Relaxed structures: I41md NbAs(001) on P4/mmm FePt(001)

5 cells of NbAs(001) on 8 of FePt(001), with [120] along [110]; the film is strained by −0.1% and −0.1% in the plane and +0.2% along its normal. The learned potential PET-MAD placed the film on the substrate, for up to three pairs of terminations. DFT then relaxed up to 6 Å on each side of the interface, with the rest of the substrate held and the rest of the film rigid, and the same atoms of each slab alone.

The interface (20 As, 32 Fe, 20 Nb and 32 Pt atoms), relaxed in r2SCAN+rVV10:
104
Lattice="5.4544 5.4544 0 -5.4544 5.4544 0 0 0 38.4" pbc="T T F"
Pt -1.364 1.364 6.846
Pt 1.364 1.364 6.846
Pt -4.091 4.091 6.846
Pt -1.364 4.091 6.846
Pt 1.364 4.091 6.846
Pt 4.091 4.091 6.846
Pt -1.364 6.818 6.846
Pt 1.364 6.818 6.846
Fe 0 0 8.701
Fe -2.727 2.727 8.701
Fe 0 2.727 8.701
Fe 2.727 2.727 8.701
Fe -2.727 5.454 8.701
Fe 0 5.454 8.701
Fe 2.727 5.454 8.701
Fe 0 8.182 8.701
Pt -1.364 1.364 10.555
Pt 1.364 1.364 10.555
Pt -4.091 4.091 10.555
Pt -1.364 4.091 10.555
Pt 1.364 4.091 10.555
Pt 4.091 4.091 10.555
Pt -1.364 6.818 10.555
Pt 1.364 6.818 10.555
Fe 0 0 12.41
Fe -2.727 2.727 12.41
Fe 0 2.727 12.41
Fe 2.727 2.727 12.41
Fe -2.727 5.454 12.41
Fe 0 5.454 12.41
Fe 2.727 5.454 12.41
Fe 0 8.182 12.41
Pt -1.364 1.364 14.265
Pt 1.364 1.364 14.265
Pt -4.091 4.091 14.265
Pt -1.364 4.091 14.265
Pt 1.364 4.091 14.265
Pt 4.091 4.091 14.265
Pt -1.364 6.818 14.265
Pt 1.364 6.818 14.265
Fe -0.044 0.094 16.134
Fe 2.632 2.697 16.126
Fe -2.631 2.763 16.125
Fe 0.044 5.357 16.119
Fe -2.742 5.452 16.096
Fe 2.747 5.452 16.1
Fe -0.007 8.202 16.075
Fe 0.006 2.712 16.159
Pt -1.365 6.787 17.845
Pt 1.399 6.822 17.848
Pt -4.096 4.127 17.878
Pt 4.054 4.094 17.898
Pt -1.362 1.387 18.122
Pt 1.342 1.362 18.105
Pt -1.34 4.087 18.064
Pt 1.365 4.071 18.084
Fe 0.007 8.161 19.505
Fe -2.7 5.437 19.786
Fe 2.678 5.476 19.81
Fe 0.131 5.655 19.788
Fe -2.51 8.018 19.822
Fe 2.54 8.346 19.823
Fe -0.173 10.688 19.859
Fe 0.036 2.757 19.982
Nb 0.074 8.193 21.819
Nb 2.207 3.898 21.881
Nb -1.074 4.887 21.871
Nb -4.236 6.079 21.86
Nb 3.407 7.04 21.863
As 0.073 2.753 22.805
As -3.219 3.799 22.767
As 4.48 4.9 22.786
As 1.136 6.043 22.79
As -2.088 7.147 22.787
Nb 1.725 2.21 24.772
Nb -1.577 3.282 24.766
Nb 2.804 5.473 24.763
Nb -0.476 6.565 24.774
Nb 0.631 9.836 24.769
As -0.468 1.111 25.737
As 0.618 4.382 25.737
As -2.651 5.473 25.735
As 1.709 7.651 25.737
As -1.556 8.751 25.738
Nb 0.076 2.746 27.697
Nb -3.197 3.837 27.697
Nb 4.439 4.928 27.697
Nb 1.167 6.019 27.697
Nb -2.106 7.11 27.697
As 2.258 3.836 28.673
As -1.015 4.927 28.673
As -4.288 6.018 28.673
As 3.348 7.109 28.673
As 0.076 8.199 28.673
Nb -0.469 1.106 30.672
Nb 0.622 4.378 30.672
Nb -2.651 5.469 30.672
Nb 1.713 7.651 30.672
Nb -1.56 8.742 30.672
As 1.711 2.196 31.6
As -1.561 3.287 31.6
As 2.802 5.469 31.6
As -0.471 6.56 31.6
As 0.62 9.832 31.6

The strained slab of I41md NbAs(001) alone (20 As and 20 Nb atoms), relaxed in r2SCAN+rVV10:
40
Lattice="5.4544 5.4544 0 -5.4544 5.4544 0 0 0 23.04" pbc="T T F"
Nb 2.143 3.781 6.585
Nb -0.897 4.968 6.584
Nb -4.334 6.084 6.745
Nb 0.132 8.068 6.721
Nb 3.346 7.069 6.782
As -3.153 3.879 7.33
As 4.404 4.819 7.331
As 0.048 2.775 7.533
As -2.105 7.095 7.46
As 1.196 5.943 7.557
Nb 0.626 9.812 9.365
Nb 1.716 2.179 9.459
Nb -1.576 3.277 9.453
Nb 2.822 5.435 9.463
Nb -0.473 6.538 9.464
As -0.462 1.077 10.414
As 0.621 4.356 10.435
As -2.667 5.451 10.415
As 1.71 7.637 10.416
As -1.54 8.72 10.416
Nb 0.078 2.721 12.377
Nb -3.195 3.812 12.377
Nb 4.441 4.903 12.377
Nb 1.169 5.994 12.377
Nb -2.104 7.085 12.377
As 2.259 3.811 13.353
As -1.013 4.901 13.353
As -4.286 5.992 13.353
As 3.35 7.083 13.353
As 0.078 8.174 13.353
Nb -0.467 1.08 15.353
Nb 0.624 4.353 15.353
Nb -2.649 5.444 15.353
Nb 1.715 7.626 15.353
Nb -1.558 8.717 15.353
As 1.713 2.171 16.281
As -1.56 3.262 16.281
As 2.804 5.443 16.281
As -0.469 6.534 16.281
As 0.622 9.807 16.281

The interface (20 As, 32 Fe, 20 Nb and 32 Pt atoms), relaxed in r2SCAN+rVV10:
104
Lattice="5.4544 5.4544 0 -5.4544 5.4544 0 0 0 38.4" pbc="T T F"
Fe 0 0 6.729
Fe -2.727 2.727 6.729
Fe 0 2.727 6.729
Fe 2.727 2.727 6.729
Fe -2.727 5.454 6.729
Fe 0 5.454 6.729
Fe 2.727 5.454 6.729
Fe 0 8.182 6.729
Pt -1.364 1.364 8.583
Pt 1.364 1.364 8.583
Pt -4.091 4.091 8.583
Pt -1.364 4.091 8.583
Pt 1.364 4.091 8.583
Pt 4.091 4.091 8.583
Pt -1.364 6.818 8.583
Pt 1.364 6.818 8.583
Fe 0 0 10.438
Fe -2.727 2.727 10.438
Fe 0 2.727 10.438
Fe 2.727 2.727 10.438
Fe -2.727 5.454 10.438
Fe 0 5.454 10.438
Fe 2.727 5.454 10.438
Fe 0 8.182 10.438
Pt -1.364 1.364 12.292
Pt 1.364 1.364 12.292
Pt -4.091 4.091 12.292
Pt -1.364 4.091 12.292
Pt 1.364 4.091 12.292
Pt 4.091 4.091 12.292
Pt -1.364 6.818 12.292
Pt 1.364 6.818 12.292
Fe 0 0 14.147
Fe -2.727 2.727 14.147
Fe 0 2.727 14.147
Fe 2.727 2.727 14.147
Fe -2.727 5.454 14.147
Fe 0 5.454 14.147
Fe 2.727 5.454 14.147
Fe 0 8.182 14.147
Pt -1.351 1.361 16.004
Pt 1.369 4.099 16.042
Pt 4.094 4.1 15.986
Pt -4.083 6.81 15.984
Pt -1.376 6.827 16.007
Pt 1.358 6.819 15.995
Pt 1.353 9.533 15.998
Pt -1.363 4.087 16.06
Fe 0.096 2.604 17.792
Fe -2.873 5.447 17.827
Fe -0.014 5.579 17.777
Fe 2.641 8.096 17.811
Fe -2.639 8.227 17.85
Fe 2.85 5.484 17.862
Fe -0.088 8.287 17.914
Fe 0.022 10.808 17.93
Pt -1.348 4.062 19.339
Pt 1.343 4.123 19.47
Pt -1.394 6.774 19.648
Pt 1.351 6.825 19.641
Pt -1.344 1.376 19.672
Pt 1.392 1.398 19.717
Pt 1.387 9.519 19.825
Pt 4.054 4.096 20.008
Nb -1.66 4.47 21.811
Nb 1.702 3.291 21.851
Nb -4.982 5.542 21.85
Nb 2.737 6.553 21.897
Nb -0.431 7.71 21.866
As -0.556 2.303 22.813
As 0.55 5.454 22.819
As -2.69 6.601 22.825
As 1.705 8.816 22.834
As 3.817 4.384 22.869
Nb 1.102 1.696 24.792
Nb -2.158 2.786 24.816
Nb 2.186 4.954 24.82
Nb -1.062 6.06 24.798
Nb 0.031 9.329 24.807
As 0.017 3.873 25.782
As -3.25 4.973 25.774
As 4.383 6.053 25.774
As 1.112 7.148 25.776
As -2.163 8.232 25.776
Nb -0.526 2.238 27.736
Nb 3.838 4.42 27.736
Nb 0.565 5.511 27.736
Nb -2.707 6.601 27.736
Nb 1.656 8.783 27.736
As 1.656 3.327 28.712
As -1.617 4.418 28.712
As -4.889 5.509 28.712
As 2.747 6.6 28.712
As -0.526 7.691 28.712
Nb 0.021 3.87 30.712
Nb -3.252 4.961 30.712
Nb 4.384 6.052 30.712
Nb 1.112 7.143 30.712
Nb -2.161 8.233 30.712
As 1.11 1.688 31.64
As -2.163 2.779 31.64
As 2.2 4.96 31.64
As -1.072 6.051 31.64
As 0.019 9.324 31.64
